Relaxed structures from a DFT study of a Si dangling bond (backed by two Ge and one O) near the interface of HfO2/SiO2 on Si0.75Ge0.25(001) strained to Si

They can include metastable forms and reference structures, such as a clean host or a free molecule. Learned potentials proposed many of the starting structures, and made any amorphous part.

A reaction's end (Ge22H4Hf33O130Si100), relaxed in r2SCAN:
289
Lattice="10.8885 0 0 0 10.8885 0 1.0626 -0.3853 38.1647" pbc="T T T"
O 2.834 2.777 0.041
O 8.329 8.16 0.105
Si 9.489 9.299 0.194
Si 4.042 3.867 0.261
Si 2.057 7.17 0.259
Si 1.588 1.754 0.375
Si 7.163 7.065 0.411
Si 7.519 1.844 0.548
Si 9.124 3.638 0.503
Ge 2.862 0.041 1.5
Si 0.27 8.185 1.488
Ge 5.503 8.366 1.476
Si 5.668 2.793 1.641
Si 3.094 5.588 1.612
Si 8.538 0.081 1.652
Ge 8.271 5.462 1.736
Ge 0.066 2.829 1.763
Si 4.263 1.39 2.933
Si 9.814 6.84 2.944
Ge 6.994 9.643 2.927
Ge 1.574 4.284 2.977
Si 4.38 6.914 3.042
Si 1.531 9.577 2.96
Si 6.914 4.139 3.14
Si 9.782 1.349 3.174
Ge 2.934 2.791 4.341
Si 2.921 8.241 4.342
Ge 8.396 8.211 4.32
Si 5.615 0.079 4.357
Si 8.347 2.756 4.424
Si 0.207 5.561 4.421
Si 0.268 0.001 4.462
Si 5.646 5.55 4.483
Si 6.97 1.41 5.742
Si 1.574 6.905 5.739
Si 1.592 1.419 5.792
Si 9.741 4.143 5.767
Si 4.259 4.171 5.76
Si 7.048 6.879 5.807
Si 4.287 9.588 5.753
Si 9.733 9.572 5.755
Ge 8.351 0.048 7.127
Si 0.21 2.776 7.15
Ge 5.609 2.772 7.123
Ge 2.903 5.529 7.15
Ge 11.067 8.198 7.149
Si 2.971 0.088 7.15
Si 8.413 5.519 7.157
Si 5.659 8.237 7.152
Si 9.735 1.412 8.515
Si 1.544 4.148 8.538
Ge 7 4.164 8.526
Si 4.317 6.862 8.534
Ge 1.569 9.613 8.526
Si 4.296 1.418 8.57
Si 9.728 6.845 8.585
Si 7.007 9.577 8.553
Si 11.035 0.042 9.9
Si 5.688 0.07 9.923
Ge 8.356 2.741 9.939
Si 2.947 2.833 9.89
Si 5.631 5.508 9.934
Si 11.095 5.489 9.939
Ge 2.959 8.216 9.944
Si 8.36 8.223 9.932
Si 1.551 1.434 11.124
Si 4.308 4.15 11.348
Si 9.702 4.152 11.276
Si 1.561 6.844 11.319
Si 6.985 6.867 11.28
Si 4.371 9.6 11.28
Si 9.695 9.581 11.344
Si 7 1.38 11.388
Ge 2.953 0.142 12.501
Ge 11.055 2.695 12.54
Ge 8.332 5.51 12.687
Si 2.973 5.565 12.698
Ge 5.679 8.223 12.744
Si 11.092 8.213 12.676
Si 8.333 0.009 12.793
Si 5.656 2.764 12.755
Ge 1.561 4.103 13.887
Si 1.644 9.625 13.869
Si 9.768 1.349 14.061
Si 4.284 1.36 14.072
Si 9.741 6.879 14.079
Si 6.984 4.131 14.153
Si 4.236 6.935 14.184
Ge 7.032 9.553 14.349
Si 2.635 2.525 15.23
Si 10.913 5.239 15.236
Si 0.542 0.2 15.296
Si 8.708 2.996 15.318
Si 3.254 8.791 15.346
Si 5.839 5.777 15.447
Si 5.048 10.444 15.399
Si 8.247 7.858 15.629
O 1.564 1.398 15.748
O 9.811 4.128 15.81
O 7.055 6.777 15.893
H 0.788 5.848 16.346
O 3.066 3.316 16.584
O 8.163 2.218 16.654
O 11.18 10.263 16.703
H 5.28 -0.013 16.808
O 2.462 8.657 16.815
O 5.131 5.405 16.874
O 8.89 8.085 17.134
Si 1.266 9.373 17.669
Si 2.588 3.389 18.125
O 6.452 3.524 18.086
Si 7.853 2.712 18.161
O 1.06 3.976 18.237
O 10.031 5.916 18.177
Si 5.309 4.65 18.28
Si 9.782 7.507 18.365
O 11.211 8.266 18.384
O 9.214 3.473 18.659
O 2.682 1.915 18.759
O 3.816 4.236 18.8
Si 10.495 4.489 18.808
O 1.962 10.271 18.826
O 7.48 1.476 19.113
O 5.948 5.571 19.456
Si 2.062 0.756 19.677
O 9.003 7.737 19.804
O 0.557 1.265 20.049
O 6.667 10.056 20.143
Si 7.534 0.532 20.409
O 10.722 4.718 20.386
O 9.125 0.229 20.624
O 2.922 0.556 21.03
Si 6.381 5.167 20.965
Si 10.392 1.011 21.22
O 7.825 4.51 21.248
Si 9.19 7.971 21.398
Hf 5.998 8.776 21.462
O 5.278 4.132 21.595
O 6.375 6.634 21.682
O 7.063 1.202 21.797
O 3.247 5.731 21.831
O 10.355 8.933 21.777
Hf 9.713 4.441 21.989
O 10.03 2.392 22.07
O 4.152 8.203 22.071
O 9.316 6.556 22.248
O 7.844 8.547 22.223
O 2.843 3.116 22.328
O 1.55 7.674 22.317
Si 3.884 4.337 22.353
O 11.062 0.261 22.497
Si 3.011 7.156 22.542
O 5.396 10.247 22.732
Hf 3.139 1.006 22.938
O 11.288 4.786 23.314
Hf 0.695 9.209 23.295
Hf 7.572 6.601 23.497
O 2.588 9.931 23.455
Hf 6.574 0.825 23.684
O 4.893 1.923 23.743
O 1.593 1.786 23.906
O 3.838 4.566 24.014
O 6.465 4.97 23.991
Hf 10.434 1.514 24.116
O 8.855 4.833 24.118
O 8.406 1.951 24.17
O 3.339 7.17 24.218
O 5.876 7.575 24.224
Hf 1.843 3.799 24.339
Hf 4.442 9.16 24.285
O 11.46 7.797 24.828
Hf 10.425 6.002 24.896
O 10.632 10.574 24.894
O 8.723 7.417 24.955
O 6.226 10.115 25.042
O 3.72 0.299 25.232
Hf 7.502 3.573 25.181
Hf 5.035 5.884 25.156
O 10.995 3.039 25.426
O 1.373 5.447 25.636
O 6.575 1.637 25.705
Hf 4.536 2.162 25.881
O 2.713 2.98 26.069
O 5.584 3.973 26.103
Hf 2.157 7.279 26.175
O 3.715 8.735 26.192
O 6.696 6.23 26.499
O 3.755 5.978 26.682
O 8.605 9.727 26.686
O 9.778 5.951 26.772
Hf 8.293 7.544 26.947
Hf 10.524 10.382 26.945
Hf 6.825 10.607 26.905
O 1.454 0.737 27.014
O 1.279 9.079 27.033
O 7.988 3.713 27.081
Hf 3.022 10.436 27.067
O 9.921 1.412 27.201
Hf 0.937 2.677 27.32
O 4.684 0.861 27.524
O 6.483 8.785 27.713
Hf 6.502 4.874 28.063
O 1.947 6.864 28.241
O 9.968 7.897 28.186
O 7.262 1.088 28.352
O 10.385 3.868 28.368
Hf 8.871 2.451 28.542
O 2.234 3.748 28.494
O 4.9 3.628 28.632
Hf 3.375 5.428 28.668
O 8.017 6.125 28.723
Hf 9.949 5.809 28.912
O 5.218 6.352 29.02
O 2.767 9.681 29.03
O 10.616 10.289 29.03
Hf 0.829 8.464 29.137
Hf 5.592 1.829 29.366
O 0.922 1.825 29.517
Hf 5.76 8.297 29.545
O 7.288 3.413 29.581
O 5.4 10.448 29.828
O 3.724 1.465 30.079
O 11.068 6.883 30.274
O 9.269 1.824 30.441
Hf 2.355 2.924 30.375
O 7.387 8.196 30.513
O 2.914 5.043 30.561
Hf 10.896 0.442 30.735
Hf 3.592 10.316 30.687
O 9.53 4.61 30.901
O 4.399 8.432 31.05
O 0.916 9.312 31.043
O 5.852 2.419 31.422
Hf 7.926 3.182 31.563
O 1.93 0.809 31.771
O 1.051 3.631 31.834
Si 10.57 4.455 32.118
Si 7.712 8.349 32.086
O 3.517 3.324 32.281
O 7.051 4.846 32.259
O 9.169 7.782 32.346
Hf 11.166 7.817 32.301
O 9.889 0.033 32.437
O 2.391 7.148 32.405
O 7.462 9.888 32.506
Hf 2.51 5.128 32.641
Si 4.83 2.502 32.69
O 7.807 1.64 32.811
O 11.226 5.761 32.788
O 6.491 7.528 32.877
O 3.168 9.77 32.861
Si 8.421 0.184 33.074
O 4.235 1.03 33.066
O 4.718 5.878 33.129
Hf 4.046 7.898 33.115
Si 2.709 0.405 33.162
O 9.729 3.543 33.213
Si 6.367 5.889 33.252
O 5.487 3.131 34.064
O 11.191 8.687 34.078
O 1.887 0.724 34.48
O 2.419 5.149 34.601
O 8.306 0.004 34.717
O 7.17 5.813 34.665
Si 9.927 3.419 34.874
O 3.383 7.573 34.949
O 11.424 2.808 35.219
O 8.676 2.517 35.387
O 9.606 4.893 35.413
O 9.246 7.455 35.377
O 3.405 2.517 35.477
Si 10.746 8.12 35.52
Si 1.873 1.895 35.613
Si 4.998 2.763 35.57
Si 8.468 6.057 35.629
Si 2.419 6.419 35.609
Si 7.904 1.157 35.742
O 6.09 1.328 35.772
O 11.796 6.942 35.875
H 5.756 0.551 36.329
O 10.813 9.214 36.745
O 5.485 3.701 36.777
O 1.827 1.24 37.078
O 2.866 5.886 37.072
O 7.864 5.993 37.124
O 8.147 0.769 37.251
H 10.654 3.641 37.322
O 4.013 8.024 37.873
Si 5.169 9.248 38.039

A reaction's end (Ge22H4Hf33O130Si100), relaxed in HSE06:
289
Lattice="10.8885 0 0 0 10.8885 0 1.0626 -0.3853 38.1647" pbc="T T T"
O 2.844 2.757 0.107
Si 4.047 3.853 0.239
O 8.316 8.131 0.155
Si 9.479 9.264 0.216
Si 1.597 1.74 0.343
Si 2 7.062 0.301
Si 4.068 9.39 0.294
Si 7.206 6.981 0.415
Si 7.497 1.797 0.507
Si 9.132 3.561 0.508
Si 0.246 8.134 1.512
Si 8.514 0.045 1.645
Ge 2.827 0.053 1.561
Si 5.674 2.77 1.627
Si 3.068 5.504 1.643
Ge 5.585 8.177 1.642
Ge 8.299 5.385 1.749
Ge 0.063 2.747 1.775
Si 4.294 1.371 2.952
Ge 1.554 4.211 3
Si 9.81 6.786 2.97
Si 1.516 9.517 2.983
Ge 7.017 9.612 2.978
Si 6.91 4.087 3.147
Si 4.332 6.799 3.119
Si 9.763 1.286 3.184
Si 5.611 0.038 4.382
Ge 2.927 2.735 4.361
Si 8.344 2.709 4.431
Si 0.199 5.503 4.44
Si 2.91 8.195 4.375
Ge 8.401 8.155 4.351
Si 5.646 5.469 4.523
Si 0.255 10.838 4.478
Si 1.585 1.365 5.807
Si 6.973 1.365 5.756
Si 4.253 4.103 5.789
Si 9.731 4.092 5.782
Si 7.039 6.828 5.828
Si 1.563 6.851 5.756
Si 4.282 9.545 5.772
Si 9.737 9.516 5.778
Ge 8.352 0.001 7.137
Ge 5.607 2.715 7.145
Si 2.964 0.041 7.165
Si 0.205 2.73 7.159
Ge 2.901 5.48 7.163
Si 8.407 5.47 7.171
Ge 11.066 8.144 7.171
Si 5.654 8.193 7.166
Si 9.733 1.369 8.524
Si 1.537 4.102 8.547
Ge 6.995 4.118 8.539
Si 4.314 6.818 8.543
Ge 1.566 9.566 8.541
Si 4.288 1.368 8.587
Si 9.719 6.795 8.599
Si 7.004 9.533 8.561
Si 5.686 0.025 9.93
Si 11.031 0 9.906
Ge 8.354 2.697 9.947
Si 2.943 2.792 9.897
Si 11.092 5.444 9.947
Si 5.626 5.467 9.94
Si 8.356 8.181 9.938
Ge 2.959 8.174 9.953
Si 1.546 1.394 11.124
Si 9.698 4.112 11.28
Si 1.557 6.804 11.322
Si 6.978 6.828 11.279
Si 9.69 9.541 11.345
Si 4.371 9.56 11.285
Si 6.995 1.339 11.393
Si 4.303 4.112 11.351
Ge 2.953 0.106 12.5
Ge 11.05 2.654 12.539
Si 2.975 5.535 12.696
Ge 8.326 5.475 12.683
Ge 5.679 8.187 12.744
Si 11.089 8.177 12.672
Si 8.331 -0.029 12.79
Si 5.652 2.729 12.754
Ge 1.559 4.072 13.873
Si 1.64 9.591 13.863
Si 4.28 1.329 14.069
Si 9.76 1.313 14.059
Si 6.976 4.101 14.147
Si 9.734 6.848 14.068
Si 4.234 6.908 14.182
Ge 7.031 9.517 14.342
Si 2.632 2.499 15.222
Si 10.905 5.206 15.216
Si 0.541 0.171 15.285
Si 8.698 2.964 15.307
Si 3.253 8.767 15.339
Si 5.839 5.753 15.443
Si 5.048 10.412 15.384
Si 8.248 7.828 15.623
O 1.56 1.372 15.718
O 9.801 4.098 15.771
O 7.06 6.745 15.876
H 0.773 5.809 16.331
O 8.159 2.199 16.648
O 3.049 3.293 16.573
O 11.19 10.245 16.692
H 5.285 -0.049 16.793
O 2.474 8.653 16.811
O 5.127 5.393 16.863
O 8.896 8.065 17.118
Si 1.276 9.365 17.665
Si 2.583 3.379 18.116
O 6.465 3.532 18.059
Si 7.857 2.711 18.15
O 1.064 3.981 18.232
O 10.041 5.913 18.167
Si 5.311 4.641 18.271
Si 9.79 7.5 18.357
O 11.22 8.254 18.363
O 9.219 3.474 18.629
O 2.662 1.905 18.745
O 3.821 4.214 18.777
Si 10.498 4.487 18.804
O 1.959 10.266 18.822
O 7.471 1.49 19.111
O 5.94 5.562 19.446
Si 2.052 0.752 19.676
O 9.02 7.748 19.789
O 11.436 1.252 20.045
O 6.655 10.073 20.131
Si 7.523 0.544 20.405
O 10.707 4.711 20.377
O 9.113 0.247 20.615
O 2.913 0.574 21.023
Si 6.371 5.183 20.962
Si 10.379 1.021 21.217
O 7.81 4.528 21.247
Si 9.19 7.982 21.386
Hf 5.988 8.792 21.453
O 5.264 4.161 21.594
O 6.364 6.655 21.662
O 7.054 1.21 21.79
O 3.235 5.76 21.832
O 10.348 8.94 21.782
Hf 9.7 4.455 21.988
O 4.145 8.227 22.043
O 10.023 2.405 22.059
O 9.306 6.567 22.229
O 7.841 8.552 22.198
O 2.841 3.148 22.331
O 1.55 7.707 22.313
Si 3.874 4.37 22.355
O 11.037 0.274 22.497
Si 3.008 7.19 22.534
O 5.408 10.253 22.736
Hf 3.124 1.035 22.933
O 11.266 4.801 23.311
Hf 0.692 9.234 23.294
O 2.589 9.959 23.445
Hf 7.566 6.63 23.485
Hf 6.569 0.846 23.681
O 4.88 1.932 23.732
O 1.576 1.819 23.881
O 3.83 4.6 24.009
O 6.459 5.005 23.987
Hf 10.428 1.541 24.112
O 8.844 4.861 24.106
O 8.396 1.98 24.162
O 3.34 7.21 24.206
O 5.871 7.603 24.208
Hf 1.834 3.828 24.337
Hf 4.437 9.192 24.287
O 11.452 7.826 24.823
Hf 10.415 6.03 24.889
O 8.717 7.434 24.942
O 10.633 10.61 24.896
O 6.212 10.152 25.052
O 3.704 0.327 25.23
Hf 7.488 3.604 25.176
Hf 5.032 5.914 25.152
O 10.995 3.061 25.42
O 1.366 5.481 25.616
O 6.564 1.674 25.685
Hf 4.527 2.183 25.867
O 2.704 3.003 26.052
O 5.574 4.003 26.093
Hf 2.147 7.312 26.172
O 3.7 8.77 26.186
O 6.689 6.263 26.49
O 3.745 6.021 26.669
O 8.602 9.761 26.681
O 9.778 5.992 26.766
Hf 6.82 -0.251 26.913
Hf 8.293 7.574 26.942
O 1.451 0.767 27.019
O 1.274 9.115 27.034
Hf 10.521 10.422 26.95
O 7.977 3.747 27.071
Hf 3.013 10.465 27.073
O 9.923 1.45 27.204
Hf 0.93 2.705 27.32
O 4.685 0.894 27.509
O 6.498 8.818 27.722
Hf 6.503 4.912 28.058
O 1.934 6.894 28.228
O 9.968 7.926 28.181
O 7.254 1.133 28.34
O 10.379 3.907 28.361
Hf 8.866 2.491 28.54
O 2.235 3.778 28.48
O 4.901 3.674 28.631
Hf 3.371 5.462 28.653
O 8.018 6.167 28.706
Hf 9.95 5.851 28.907
O 5.21 6.391 29.006
O 2.765 9.709 29.035
O 10.615 10.321 29.03
Hf 0.825 8.502 29.137
Hf 5.589 1.875 29.362
O 0.915 1.861 29.52
O 7.291 3.457 29.57
Hf 5.763 8.328 29.552
O 5.399 10.477 29.809
O 3.725 1.501 30.059
O 11.058 6.928 30.272
O 9.26 1.861 30.427
Hf 2.351 2.962 30.362
O 2.888 5.097 30.536
O 7.375 8.209 30.535
Hf 10.887 0.476 30.742
Hf 3.604 10.359 30.684
O 9.538 4.637 30.916
O 0.896 9.348 31.044
O 4.41 8.475 31.057
O 5.85 2.485 31.405
Hf 7.924 3.229 31.559
O 1.942 0.835 31.761
O 1.06 3.676 31.824
Si 10.58 4.483 32.129
Si 7.712 8.399 32.101
O 3.507 3.378 32.221
O 7.071 4.912 32.247
Hf 11.158 7.854 32.303
O 9.877 0.088 32.438
O 2.396 7.203 32.421
O 9.17 7.837 32.358
O 7.465 9.943 32.484
Hf 2.514 5.177 32.618
Si 4.826 2.588 32.673
O 7.812 1.696 32.795
O 11.239 5.8 32.775
O 6.507 7.58 32.916
O 3.211 9.83 32.86
O 4.247 1.109 33.038
Si 8.41 0.238 33.088
O 4.732 5.944 33.104
Hf 4.055 7.943 33.123
Si 2.74 0.463 33.15
O 9.773 3.573 33.238
Si 6.379 5.931 33.253
O 5.425 3.298 34.013
O 11.184 8.701 34.097
O 1.918 0.773 34.466
O 2.441 5.191 34.578
O 8.264 0.053 34.71
O 7.187 5.834 34.666
Si 9.984 3.417 34.897
O 3.42 7.599 34.978
O 11.509 2.87 35.241
O 8.797 2.482 35.428
O 9.627 4.891 35.439
O 9.264 7.446 35.412
O 3.485 2.515 35.497
Si 5.109 2.773 35.54
Si 10.758 8.12 35.531
Si 1.954 1.94 35.6
Si 8.486 6.044 35.628
Si 2.445 6.438 35.601
Si 7.806 1.224 35.721
O 6.196 1.55 35.664
O 11.828 6.967 35.885
O 5.441 3.758 36.797
O 10.812 9.187 36.785
O 1.866 1.242 37.056
O 2.848 5.865 37.071
O 7.868 5.977 37.125
O 8.113 0.766 37.228
H 5.783 9.579 37.254
H 10.683 3.608 37.352
O 4.011 7.915 37.987

A reaction's end (Ge22H4Hf33O130Si100), relaxed in HSE06:
289
Lattice="10.8885 0 0 0 10.8885 0 1.0626 -0.3853 38.1647" pbc="T T T"
O 2.845 2.787 0.106
Si 4.311 9.588 0.058
Si 4.045 3.882 0.24
Si 2.166 7.219 0.243
O 8.349 8.118 0.163
Si 9.506 9.257 0.209
Si 1.644 1.711 0.367
Si 7.186 7.017 0.445
Si 9.142 3.557 0.5
Si 7.49 1.804 0.597
Ge 2.917 0.009 1.52
Si 0.331 8.18 1.475
Si 3.109 5.581 1.615
Ge 5.555 8.251 1.623
Si 8.531 0.024 1.658
Si 5.656 2.795 1.655
Ge 8.311 5.398 1.733
Ge 0.088 2.747 1.764
Si 9.866 6.804 2.92
Si 4.29 1.369 2.956
Ge 1.579 4.257 2.956
Si 1.56 9.558 2.973
Ge 7.027 9.602 2.988
Si 4.379 6.829 3.121
Si 9.777 1.302 3.18
Si 6.939 4.103 3.152
Ge 2.942 2.77 4.338
Ge 8.448 8.162 4.329
Si 5.634 0.055 4.381
Si 8.362 2.72 4.434
Si 0.226 5.525 4.419
Si 2.933 8.211 4.365
Si 0.279 -0.035 4.469
Si 5.67 5.485 4.525
Si 1.587 6.869 5.746
Si 1.602 1.393 5.79
Si 6.99 1.377 5.759
Si 4.273 4.117 5.783
Si 9.757 4.113 5.767
Si 7.075 6.843 5.814
Si 9.764 9.529 5.77
Si 4.303 9.559 5.765
Ge 8.373 0.009 7.131
Ge 5.623 2.727 7.142
Si 2.982 0.062 7.15
Si 0.225 2.748 7.15
Ge 2.921 5.496 7.154
Si 8.432 5.484 7.163
Ge 0.2 8.157 7.165
Si 5.681 8.207 7.153
Si 9.753 1.383 8.514
Si 1.558 4.118 8.54
Ge 7.014 4.133 8.53
Si 4.337 6.833 8.532
Ge 1.587 9.584 8.53
Si 4.304 1.38 8.582
Si 9.741 6.809 8.593
Si 7.023 9.545 8.555
Si 5.703 0.036 9.923
Si 11.049 0.013 9.898
Ge 8.371 2.709 9.938
Si 2.959 2.805 9.89
Si 5.645 5.48 9.932
Si 11.111 5.457 9.941
Ge 2.98 8.189 9.942
Si 8.374 8.193 9.932
Si 1.563 1.407 11.118
Si 4.32 4.125 11.344
Si 9.715 4.124 11.272
Si 1.576 6.817 11.314
Si 6.995 6.84 11.273
Si 4.388 9.572 11.28
Si 9.708 9.554 11.338
Si 7.011 1.351 11.385
Ge 2.969 0.117 12.494
Ge 11.064 2.665 12.533
Si 5.667 2.739 12.746
Si 2.99 5.546 12.689
Ge 8.342 5.485 12.676
Ge 5.694 8.196 12.739
Si 11.105 8.187 12.665
Si 8.346 -0.019 12.783
Ge 1.573 4.083 13.868
Si 1.655 9.601 13.857
Si 4.295 1.34 14.064
Si 9.773 1.323 14.052
Si 6.991 4.111 14.139
Si 9.749 6.858 14.064
Si 4.247 6.917 14.177
Ge 7.044 9.528 14.336
Si 2.643 2.506 15.216
Si 10.916 5.214 15.212
Si 0.553 0.179 15.277
Si 8.71 2.973 15.301
Si 3.266 8.777 15.334
Si 5.852 5.761 15.436
Si 5.061 10.423 15.38
Si 8.258 7.837 15.617
O 1.572 1.378 15.714
O 9.813 4.105 15.771
O 7.071 6.754 15.875
H 0.783 5.815 16.33
O 8.166 2.208 16.641
O 3.054 3.299 16.571
O 11.198 10.251 16.685
H 5.3 -0.039 16.788
O 2.483 8.659 16.806
O 5.139 5.396 16.858
O 8.902 8.072 17.117
Si 1.282 9.369 17.656
Si 7.861 2.713 18.144
Si 2.585 3.384 18.111
O 6.466 3.53 18.063
O 1.067 3.986 18.234
O 10.045 5.919 18.167
Si 5.314 4.643 18.264
Si 9.796 7.507 18.353
O 11.225 8.26 18.36
O 9.22 3.478 18.63
O 2.663 1.913 18.747
O 3.823 4.22 18.773
Si 10.499 4.491 18.801
O 1.963 10.27 18.817
O 7.48 1.488 19.105
O 5.939 5.562 19.445
Si 2.05 0.755 19.669
O 9.025 7.75 19.789
O 11.432 1.252 20.041
O 6.653 10.073 20.127
Si 7.521 0.543 20.399
O 10.703 4.712 20.377
O 9.109 0.243 20.62
O 2.908 0.575 21.02
Si 6.361 5.178 20.961
Si 10.378 1.018 21.214
O 7.801 4.527 21.254
Si 9.183 7.978 21.386
Hf 5.981 8.789 21.443
O 5.254 4.157 21.594
O 6.35 6.649 21.666
O 7.046 1.211 21.783
O 3.227 5.758 21.835
O 10.334 8.939 21.795
Hf 9.694 4.453 21.983
O 10.018 2.401 22.058
O 4.141 8.224 22.056
O 9.298 6.563 22.231
O 7.829 8.544 22.193
O 2.828 3.147 22.332
O 1.543 7.706 22.313
Si 3.865 4.366 22.355
O 11.041 0.274 22.494
Si 3 7.186 22.538
O 5.408 10.245 22.731
Hf 3.109 1.033 22.928
O 11.255 4.798 23.312
Hf 0.686 9.232 23.296
O 2.583 9.957 23.444
Hf 7.553 6.62 23.483
Hf 6.559 0.844 23.672
O 4.866 1.924 23.727
O 1.566 1.819 23.886
O 3.821 4.593 24.011
O 6.449 4.997 23.995
Hf 10.418 1.54 24.106
O 8.833 4.856 24.109
O 8.387 1.977 24.162
O 3.329 7.202 24.21
O 5.862 7.593 24.218
Hf 1.823 3.826 24.339
Hf 4.431 9.184 24.282
O 11.442 7.822 24.824
Hf 10.403 6.026 24.887
O 8.703 7.428 24.944
O 10.622 10.609 24.895
O 6.201 10.15 25.047
O 3.691 0.325 25.234
Hf 7.481 3.598 25.182
Hf 5.021 5.907 25.158
O 10.981 3.056 25.422
O 1.352 5.477 25.618
O 6.551 1.67 25.681
Hf 4.513 2.179 25.862
O 2.691 3 26.054
O 5.564 3.997 26.102
Hf 2.137 7.307 26.173
O 3.688 8.766 26.184
O 6.677 6.256 26.5
O 3.731 6.014 26.675
O 8.591 9.755 26.679
O 9.764 5.984 26.766
Hf 6.81 -0.252 26.905
Hf 8.279 7.568 26.94
Hf 10.51 10.419 26.948
O 1.437 0.765 27.025
O 1.26 9.111 27.034
O 7.963 3.736 27.081
Hf 3.001 10.461 27.07
O 9.909 1.445 27.211
Hf 0.913 2.7 27.319
O 4.67 0.895 27.509
O 6.482 8.818 27.715
Hf 6.489 4.904 28.065
O 1.918 6.887 28.229
O 9.954 7.918 28.179
O 7.237 1.13 28.339
O 10.361 3.9 28.376
O 2.217 3.764 28.485
Hf 8.851 2.48 28.551
O 4.887 3.674 28.643
Hf 3.354 5.45 28.659
O 8.007 6.155 28.714
Hf 9.938 5.846 28.9
O 5.192 6.386 29.01
O 2.747 9.706 29.033
O 10.601 10.312 29.029
Hf 11.698 8.494 29.137
Hf 5.569 1.864 29.362
O 0.884 1.856 29.533
Hf 5.742 8.325 29.541
O 7.277 3.449 29.581
O 5.381 10.482 29.809
O 3.702 1.502 30.06
O 11.038 6.916 30.273
O 9.224 1.831 30.442
Hf 2.322 2.958 30.374
O 2.849 5.088 30.539
O 7.353 8.201 30.525
Hf 10.871 0.462 30.744
Hf 3.583 10.36 30.68
O 9.52 4.591 30.972
O 4.39 8.474 31.042
O 0.878 9.339 31.045
O 5.844 2.456 31.415
Hf 7.903 3.216 31.568
O 1.923 0.833 31.767
O 1.047 3.652 31.865
Si 7.695 8.389 32.088
O 3.503 3.381 32.211
Si 10.563 4.448 32.185
O 7.052 4.895 32.26
O 9.155 7.837 32.347
Hf 11.145 7.834 32.302
O 9.867 0.076 32.448
O 2.38 7.19 32.404
O 7.446 9.939 32.462
Hf 2.499 5.17 32.633
Si 4.81 2.584 32.673
O 11.219 5.783 32.799
O 3.199 9.831 32.845
O 7.806 1.696 32.853
O 6.497 7.572 32.91
Si 8.396 0.22 33.075
O 4.226 1.113 33.053
O 4.718 5.942 33.106
Hf 4.042 7.941 33.103
Si 2.722 0.459 33.155
O 9.77 3.539 33.311
Si 6.365 5.925 33.262
O 5.405 3.309 34.008
O 11.172 8.677 34.094
O 1.907 0.763 34.476
O 2.446 5.205 34.592
O 8.238 0.009 34.707
O 7.169 5.826 34.676
O 3.39 7.638 34.943
Si 9.978 3.386 34.964
O 11.505 2.849 35.286
O 9.262 7.414 35.404
O 3.467 2.525 35.496
Si 5.079 2.796 35.533
O 9.567 4.844 35.5
Si 10.749 8.101 35.532
Si 7.748 1.208 35.647
O 6.168 1.556 35.626
Si 1.952 1.913 35.629
O 8.831 2.395 35.554
Si 2.454 6.467 35.601
Si 8.455 6.036 35.659
O 11.825 6.956 35.898
O 5.452 3.758 36.787
O 10.79 9.189 36.767
O 1.897 1.21 37.076
O 2.936 5.958 37.06
O 7.835 6.01 37.15
O 7.907 0.627 37.246
H 10.66 3.56 37.324
H 7.207 -0.092 37.446
O 4.19 8.033 37.881
